Relaxed crystal structures

Pr3Rh2Sn2 (Pbcm), relaxed in r2SCAN:
{"group": "Pbcm", "cell": {"a": 5.935, "b": 8.501, "c": 13.945}, "sites": [["Pr", "4d", 0.1335, 0.2428, 0.25], ["Pr", "8e", 0.3376, 0.6034, 0.0949], ["Rh", "8e", 0.119, 0.5407, 0.5912], ["Sn", "4c", 0.162, 0.25, 0], ["Sn", "4d", 0.3652, 0.893, 0.25]]}

SmRhSn (P-62m), relaxed in r2SCAN:
{"group": "P-62m", "cell": {"a": 7.551, "c": 3.948}, "sites": [["Sm", "3f", 0.4101, 0, 0], ["Rh", "1a", 0, 0, 0], ["Rh", "2d", "1/3", "2/3", 0.5], ["Sn", "3g", 0.7438, 0, 0.5]]}

La2Pd2Sn (C2/c), relaxed in r2SCAN:
{"group": "C2/c", "cell": {"a": 10.336, "b": 5.702, "c": 8.63, "beta": 106.24}, "sites": [["La", "8f", 0.1497, 0.1661, 0.1505], ["Pd", "8f", 0.1332, 0.3646, 0.4979], ["Sn", "4e", 0, 0.6847, 0.25]]}

La2Rh2Sn (P4/mbm), relaxed in r2SCAN:
{"group": "P4/mbm", "cell": {"a": 7.63, "c": 3.997}, "sites": [["La", "4h", 0.1732, 0.6732, 0.5], ["Rh", "4g", 0.3634, 0.8634, 0], ["Sn", "2a", 0, 0, 0]]}

Ba2Rh3Sn5 (Ibam), relaxed in r2SCAN:
{"group": "Ibam", "cell": {"a": 11.164, "b": 13.454, "c": 6.505}, "sites": [["Ba", "8j", 0.2337, 0.3606, 0], ["Rh", "4a", 0, 0, 0.25], ["Rh", "8j", 0.106, 0.634, 0], ["Sn", "4b", 0.5, 0, 0.25], ["Sn", "8g", 0, 0.2317, 0.25], ["Sn", "8j", 0.1569, 0.0928, 0]]}

BaRh3Sn2 (P6/mmm), relaxed in r2SCAN:
{"group": "P6/mmm", "cell": {"a": 6.05, "c": 3.99}, "sites": [["Ba", "1a", 0, 0, 0], ["Rh", "3g", 0.5, 0, 0.5], ["Sn", "2c", "1/3", "2/3", 0]]}

CaRh3Sn2 (P6/mmm), relaxed in r2SCAN:
{"group": "P6/mmm", "cell": {"a": 5.829, "c": 4.025}, "sites": [["Ca", "1a", 0, 0, 0], ["Rh", "3g", 0.5, 0, 0.5], ["Sn", "2c", "1/3", "2/3", 0]]}
